Relaxed crystal structures

Cu6CrO8Br (Fm-3m), relaxed in r2SCAN:
{"group": "Fm-3m", "cell": {"a": 8.986}, "sites": [["Cu", "24d", 0, 0.25, 0.25], ["Cr", "4a", 0, 0, 0], ["Br", "4b", 0.5, 0.5, 0.5], ["O", "32f", 0.1358, 0.1358, 0.1358]]}

Sr2CrReO6 (Fm-3m), relaxed in r2SCAN:
{"group": "Fm-3m", "cell": {"a": 7.809}, "sites": [["Sr", "8c", 0.25, 0.25, 0.25], ["Cr", "4a", 0, 0, 0], ["Re", "4b", 0.5, 0.5, 0.5], ["O", "24e", 0.2505, 0, 0]]}

Sr2FeCrO6 (Fm-3m), relaxed in r2SCAN:
{"group": "Fm-3m", "cell": {"a": 7.681}, "sites": [["Sr", "8c", 0.25, 0.25, 0.25], ["Cr", "4a", 0, 0, 0], ["Fe", "4b", 0.5, 0.5, 0.5], ["O", "24e", 0.2434, 0, 0]]}

Pb2CrOsO6 (Fm-3m), relaxed in r2SCAN:
{"group": "Fm-3m", "cell": {"a": 7.861}, "sites": [["Pb", "8c", 0.25, 0.25, 0.25], ["Cr", "4a", 0, 0, 0], ["Os", "4b", 0.5, 0.5, 0.5], ["O", "24e", 0.2507, 0, 0]]}
